Relaxed structures: amorphous Ge32As14Ga14S40

A learned potential made each cell by melting and quenching, and set its density. DFT then relaxed only the atoms.

A cell of the glass (As11Ga11Ge26S32), relaxed in r2SCAN-D3:
80
Lattice="12.4348 0 0 0 12.4348 0 0 0 12.4348" pbc="T T T"
S 4.3 2.692 0.027
Ge 5.44 8.803 0.382
S 9.406 10.309 0.472
S 7.534 1.173 0.563
Ge 6.117 11.898 0.907
Ge 10.511 12.288 0.945
Ge 4.134 0.981 1.542
S 11.615 3.651 1.52
S 1.93 0.783 2.012
S 7.212 4.558 1.985
Ge 10.171 5.665 1.998
S 2.579 9.818 2.116
As 3.888 5.993 2.21
Ga 7.005 2.381 2.394
S 11.965 7.29 2.592
Ga 1.086 2.783 2.71
As 8.132 8.425 2.904
Ge 7.101 10.699 2.946
Ga 3.284 8.084 3.311
As 11.242 11.271 3.29
S 5.129 1.706 3.443
Ge 2.36 4.693 3.549
Ge 5.849 5.405 3.561
Ga 10.482 8.918 3.61
S 8.859 1.746 3.736
Ge 9.023 11.932 3.947
Ge 0.576 6.212 4.363
As 5.247 10.869 4.559
S 12.322 2.167 4.666
Ge 6.947 7.307 4.753
S 5.029 8.621 4.899
S 9.535 5.08 4.97
Ga 10.243 2.949 5.116
S 1.933 7.783 5.266
As 5.461 3.892 5.5
S 3.231 4.374 5.665
Ge 0.51 9.738 5.68
S 10.85 8.48 5.909
S 2.571 0.627 5.966
Ga 11.242 6.178 6.009
S 8.712 11.239 6.214
Ge 1.358 2.371 6.623
Ge 6.446 11.208 6.701
Ge 6.542 5.789 6.954
S 9.433 2.249 7.164
S 5.91 0.728 7.518
Ge 4.084 8.706 7.768
S 11.988 12.279 7.768
Ga 9.752 0.038 7.895
Ga 3.645 0.466 7.952
S 6.338 9.506 8.098
S 11.64 5.505 8.173
Ge 0.621 10.119 8.248
S 4.836 6.378 8.36
Ga 10.164 3.835 8.639
Ge 1.777 5.309 8.779
As 8.086 5.104 8.924
As 2.856 10.865 9.096
S 3.575 2.436 9.205
S 1.904 7.587 9.291
S 9.629 9.024 9.702
Ge 0.195 1.157 9.805
S 8.846 0.076 9.94
Ge 5.64 1.749 10.499
S 10.737 2.659 10.519
Ga 8.767 6.925 10.481
Ge 12.022 9.524 10.462
As 6.88 4.019 10.688
Ge 5.073 5.728 10.76
Ge 8.388 10.55 10.919
Ge 2.248 2.252 11.171
S 1.488 4.678 11.154
As 5.919 10.693 11.219
S 6.691 7.255 11.465
Ge 1.017 7.621 11.484
As 2.476 11.551 11.459
As 12.419 11.735 11.552
Ga 11.758 4.317 11.74
S 10.457 6.205 11.917
Ge 2.867 9.187 12.326

A cell of the glass (As11Ga11Ge25S32), relaxed in r2SCAN-D3:
79
Lattice="12.3839 0 0 0 12.3839 0 0 0 12.3839" pbc="T T T"
S 5.305 6.855 0.57
Ge 4.15 2.485 0.714
S 0.821 10.454 0.697
Ga 1.055 8.173 0.779
S 7.435 11.935 0.88
S 11.363 7.363 1.022
As 2.351 4.141 1.058
Ga 8.784 1.251 1.489
Ge 2.406 12.064 1.638
S 4.209 10.462 1.776
Ga 3.833 5.828 2
Ga 5.728 12.158 2.263
S 10.696 0.362 2.429
Ga 7.319 4.642 2.404
S 2.395 7.686 2.64
S 7.807 8.316 2.729
S 4.654 1.716 2.756
Ge 1.23 3.45 3.147
S 7.703 2.393 3.205
S 12.207 5.145 3.568
Ge 8.392 10.364 3.575
Ge 11.535 1.928 3.712
S 9.055 5.434 3.675
S 5.398 5.513 3.702
Ge 6.03 7.787 3.965
Ge 4.27 9.752 4.07
Ge 9.469 3.346 4.302
S 6.188 11.222 4.329
Ga 1.106 6.759 4.359
Ge 2.782 3.702 5.204
S 11.956 8.383 5.19
As 1.713 11.606 5.273
Ge 12.314 0.857 5.824
S 2.456 5.854 5.933
Ge 8.101 9.75 6.155
Ge 5.39 3.192 6.277
As 6.843 7.631 6.325
S 8.494 0.737 6.352
Ge 8.107 3.084 6.422
S 1.279 2.592 6.749
As 8.627 5.964 6.654
Ge 0.527 9.958 6.739
Ga 10.63 7.389 6.939
Ge 11.726 3.996 6.962
S 5.135 1.037 7.157
Ge 6.799 11.645 7.189
Ge 3.033 12.256 7.44
S 4.432 10.337 7.502
Ge 10.514 0.278 7.628
Ge 4.637 7.16 7.606
S 9.731 9.492 7.748
S 5.291 4.718 8.132
As 12.147 6.12 8.391
As 10.697 2.51 8.774
As 8.345 3.188 8.885
Ge 1.387 7.995 9.141
As 8.378 5.644 9.18
S 0.914 12.262 9.438
S 7.004 11.493 9.541
S 5.606 7.909 9.675
S 2.27 3.415 9.758
Ge 4.859 10.203 9.846
Ga 8.915 10.282 9.903
S 11.885 9.064 10.055
Ge 4.306 4.293 10.22
As 10.649 5.523 10.217
Ge 1.864 1.451 10.796
Ga 4.228 6.634 11.008
Ga 10.701 1.78 11.116
Ga 12.28 11.111 11.127
S 10.134 11.837 11.188
S 2.007 7.159 11.282
Ge 10.586 7.675 11.36
S 8.599 8.642 11.392
As 5.954 3.134 11.591
As 3.688 0.412 11.891
S 0.246 1.711 12.288
S 9.211 2.865 12.355
Ge 7.184 5.254 12.374

A cell of the glass (As11Ga11Ge25S31), relaxed in r2SCAN-D3:
78
Lattice="12.3285 0 0 0 12.3285 0 0 0 12.3285" pbc="T T T"
Ge 10.637 2.07 0.091
S 1.628 4.053 0.277
Ge 11.075 11.924 0.287
As 6.992 3.302 0.568
Ge 9.649 6.209 0.76
S 7.598 11.918 0.89
S 10.312 8.198 1.49
S 1.742 8.32 1.539
Ga 2.14 10.595 1.841
S 4.453 10.607 1.779
Ge 3.978 6.377 2.114
S 3.822 1.852 2.179
S 10.927 11.022 2.334
As 0.313 2.011 2.438
Ga 5.926 2.959 2.749
Ga 12.159 7.834 2.693
S 7.199 8.364 2.717
Ga 4.975 8.543 2.745
S 9.2 5.096 2.939
S 0.036 5.522 2.936
Ge 0.5 11.95 3.191
S 5.437 5.14 3.545
Ge 2.277 5.167 3.518
As 9.084 1.115 3.838
Ge 2.331 2.665 3.764
Ga 7.411 6.411 3.802
As 11.122 2.424 4.369
S 0.174 9.037 4.568
Ge 6.957 1.986 4.793
Ge 10.771 5.187 4.761
S 4.102 8.586 5.083
S 3.587 11.97 5.402
As 12.24 0.378 5.536
Ga 1.899 8.047 5.511
As 8.434 10.043 5.464
S 1.9 5.753 5.793
Ge 9.772 12.098 5.751
S 7.727 6.586 6.02
Ge 9.687 7.816 6.033
Ge 5.683 0.215 6.093
Ge 2.57 1.558 6.231
As 6.507 3.586 6.643
Ge 4.96 9.165 7.116
As 6.912 10.65 7.266
S 9.189 0.888 7.726
As 5.098 1.945 7.727
S 1.654 8.255 7.831
Ga 2.93 6.271 7.85
As 12.307 11.082 7.863
S 10.28 4.297 7.999
S 5.126 7.034 8.131
Ge 8.31 3.26 8.486
S 9.909 8.038 8.53
As 2.068 12.119 8.586
Ge 3.116 9.879 8.687
S 2.089 4.608 9.047
Ga 10.816 0.147 9.174
Ga 9.891 5.907 9.54
Ge 11.659 9.26 9.579
Ge 6.375 1.458 9.868
S 7.713 5.462 10.051
S 11.903 1.85 10.376
Ga 5.048 7.697 10.403
S 4.846 12.244 10.698
S 3.196 9.02 10.77
S 10.099 10.881 10.773
Ge 1.677 0.793 10.912
Ge 2.183 5.608 11.074
Ge 5.233 3.319 11.199
S 6.721 8.886 11.224
S 11.203 5.696 11.437
S 4.523 5.675 11.465
Ge 0.864 7.83 11.543
Ge 8.116 1.273 11.795
Ga 5.914 10.833 12.146
S 1 11.294 12.108
Ge 3.15 2.462 12.285
Ge 7.281 5.837 12.31

A cell of the glass (As11Ga11Ge25S31), relaxed in r2SCAN-D3:
78
Lattice="12.3285 0 0 0 12.3285 0 0 0 12.3285" pbc="T T T"
S 4.412 9.43 0.237
As 4.442 3.138 0.348
Ge 9.975 4.322 0.905
Ga 2.293 1.955 1.04
Ge 4.571 5.458 1.143
Ge 9.452 11.545 1.053
Ge 6.406 1.789 1.382
S 0.906 10.099 1.639
Ge 2.816 7.301 1.712
S 3.52 0.185 1.796
S 7.894 6.874 1.831
S 11.282 6.172 1.926
S 7.458 10.483 2.024
As 10.907 2.329 2.558
S 7.532 3.479 2.56
Ge 6.416 5.471 2.763
Ge 1.018 5.714 2.799
As 0.93 3.194 2.853
Ge 10.97 12.089 3.063
Ga 8.148 8.594 3.243
Ga 2.384 10.929 3.162
Ge 5.234 0.776 3.417
S 4.33 9.784 3.379
S 10.302 9.197 3.54
S 4.476 3.063 3.88
Ga 9.28 3.138 4.248
Ge 2.484 2.622 4.702
S 2.621 0.389 5.018
S 0.253 6.284 4.989
S 9.283 5.224 5.07
Ge 6.11 6.058 5.177
S 6.937 8.261 5.221
Ga 11.57 8.476 5.222
S 1.037 9.932 5.206
S 3.828 6.722 5.287
Ga 4.656 9 5.405
Ge 9.96 12.296 5.518
S 8.254 1.609 5.664
Ga 1.997 5.748 6.415
Ga 1.04 11.898 6.444
S 11.667 1.109 6.527
S 2.172 3.521 6.7
Ge 7.783 5.064 6.75
As 3.854 10.368 7.214
S 10.435 8.458 7.34
Ge 9.613 10.653 7.555
Ge 7.628 2.731 7.804
As 5.569 11.995 7.786
Ge 8.667 6.913 8.229
Ge 1.162 8.943 8.298
S 1.028 6.463 8.384
S 9.753 3.246 8.484
S 1.635 12.108 8.6
Ge 7.427 10.664 8.749
As 6.748 8.317 8.94
Ge 12.08 1.133 9.059
As 3.629 8.88 9.117
S 10.678 11.406 9.494
S 4.533 5.696 9.718
Ga 9.324 5.054 9.798
As 4.785 0.232 10.082
Ga 2.256 5.668 10.141
As 4.394 3.301 10.164
S 2.121 3.432 10.255
Ge 12.207 9.809 10.33
Ge 3.486 10.591 10.852
Ge 6.997 11.827 10.93
S 7.401 4.402 10.998
S 11.239 4.807 11.103
As 7.584 7.884 11.219
Ge 5.998 6.094 11.54
S 10.664 8.632 11.466
S 1.719 7.106 11.851
Ge 1.278 11.075 11.969
S 0.698 0.915 12.091
Ga 11.778 6.811 12.077
As 8.267 1.146 12.196
Ge 6.579 9.838 12.32

A cell of the glass (As11Ga11Ge25S31), relaxed in r2SCAN-D3:
78
Lattice="12.3285 0 0 0 12.3285 0 0 0 12.3285" pbc="T T T"
S 5.051 3.064 0.04
Ge 5.19 5.411 0.082
Ge 7.935 7.775 0.185
S 9.589 10.909 0.294
As 12.237 7.914 1.202
S 4.218 9.346 1.547
S 11.44 4.27 1.707
S 8.121 2.389 1.952
Ge 6.237 10.233 1.993
S 2.571 3.888 2.079
Ge 3.754 5.928 2.218
Ge 8.053 4.735 2.291
As 0.874 9.974 2.266
S 11.652 0.729 2.457
As 7.842 8.513 2.572
Ga 10.184 2.435 2.764
Ge 9.214 10.706 2.782
S 5.627 4.791 3.168
As 11.11 7.236 3.309
Ge 0.803 4.301 3.373
Ge 3.181 9.464 3.546
Ge 3.073 1.527 3.701
S 6.237 11.69 3.678
As 11.371 9.635 3.804
Ge 0.691 0.799 4.217
As 1.027 6.639 4.161
Ge 4.145 11.658 4.449
S 10.024 3.17 4.912
Ga 5.92 6.101 4.984
S 4.303 7.85 5.047
S 8.134 5.967 5.215
Ge 12.075 2.648 5.501
S 3.004 2.726 5.618
S 8.244 9.581 5.71
Ga 11.899 9.595 6.237
Ge 0.099 5.751 6.351
As 7.897 0.772 6.48
Ga 8.774 7.576 6.541
S 1.836 9.722 6.595
S 4.568 11.346 6.794
S 5.058 5.116 6.938
S 11.088 7.626 7.008
S 10.919 11.455 7.14
Ga 4.634 2.76 7.231
Ge 3.625 8.244 7.389
Ge 8.574 10.936 7.489
Ge 2.32 11.889 7.452
Ge 5.889 0.711 7.796
As 0.001 2.662 7.973
S 1.801 6.608 8.065
Ga 8.806 2.236 8.259
As 10.416 4.081 8.4
Ga 6.462 5.557 8.727
S 8.227 7.029 8.722
Ge 11.507 0.459 9.032
S 3.11 2.963 9.032
S 6.902 3.385 9.155
Ga 2.855 5.141 9.498
Ge 8.546 9.269 9.654
S 9.42 0.71 9.901
Ge 2.413 11.194 9.917
S 4.774 6.175 10.192
S 11.6 8.862 10.188
Ga 1.196 7.745 10.317
Ge 6.397 0.431 10.431
S 3.03 9.049 10.44
S 10.438 4.206 10.7
As 6.482 9.056 10.978
S 4.113 12.295 11.148
Ga 3.379 2.126 11.151
Ge 0.326 11.963 11.197
S 1.615 5.623 11.375
Ge 7.313 2.659 11.469
Ga 0.013 3.903 11.831
S 1.217 1.906 11.869
Ge 10.298 8.733 12.089
Ge 7.204 11.027 12.119
As 7.614 5.367 12.162

A cell of the glass (As11Ga11Ge25S32), relaxed in r2SCAN-D3:
79
Lattice="12.3839 0 0 0 12.3839 0 0 0 12.3839" pbc="T T T"
As 1.965 0.24 0.209
Ga 5.728 3.105 0.55
Ge 2.091 4.488 0.613
Ge 9.985 1.581 0.651
Ge 4.356 0.87 0.844
S 8.619 5.34 0.805
S 11.881 2.633 1.285
Ge 8.068 3.071 1.388
S 1.845 6.577 1.405
Ga 3.998 6.795 1.954
S 5.047 4.695 2.219
S 7.317 8.319 2.197
Ge 2.784 10.17 2.387
Ga 1.164 12.059 2.504
Ge 3.136 3.205 2.593
Ge 9.927 0.378 2.781
Ge 8.608 6.596 2.801
S 4.55 11.757 2.808
S 11.451 11.063 2.91
S 10.683 7.373 3.193
S 7.907 11.879 3.158
As 3.972 8.472 3.81
As 7.92 2.722 3.857
Ge 7.891 9.725 3.896
S 1.337 1.024 4.303
S 2.229 4.481 4.283
As 10.24 2.08 4.51
Ga 3.401 0.282 4.576
Ge 7.899 5.058 4.627
Ge 9.982 8.748 4.857
S 4.894 1.916 5.249
As 2.018 7.706 5.165
As 5.744 6.212 5.265
Ge 11.428 10.735 5.26
Ge 6.005 9.846 5.451
Ga 3.37 3.571 5.934
S 9.58 5.312 6.025
Ge 9.756 0.205 6.054
Ge 1.294 9.835 6.323
S 3.242 11.17 6.4
As 6.704 7.836 6.749
Ge 7.534 11.46 6.726
Ge 9.203 7.418 6.838
Ge 6.232 1.209 7.005
S 7.456 3.031 7.103
S 4.663 5.092 7.07
Ga 2.992 6.81 7.307
S 1.991 2.476 7.444
S 10.602 1.113 8.006
Ga 2.819 0.351 8.066
S 1.095 5.777 8.123
Ge 8.195 5.881 8.732
Ga 8.958 2.687 8.772
S 3.968 8.222 8.829
S 4.88 1.124 8.886
Ge 0.848 9.786 8.9
S 10.843 9.763 8.907
S 7.803 11.083 9.028
Ge 1.877 4.004 9.211
S 1.286 11.937 9.433
Ga 9.995 11.896 9.52
S 9.855 4.574 9.556
Ga 6.547 0.183 10.317
S 0.35 2.831 10.326
S 8.087 7.624 10.485
S 7.974 1.871 10.635
As 5.829 4.231 10.706
Ge 3.286 7.259 10.729
Ge 3.462 4.825 10.926
Ga 10.126 8.851 11.007
Ge 1.3 8.719 11.198
Ge 6.803 6.273 11.801
As 10.872 12.032 11.783
S 11.821 7.672 11.854
As 12.188 4.197 12.069
S 5.797 11.745 12.226
S 4.991 7.761 12.334
As 2.865 10.358 12.271
S 9.259 10.512 12.274
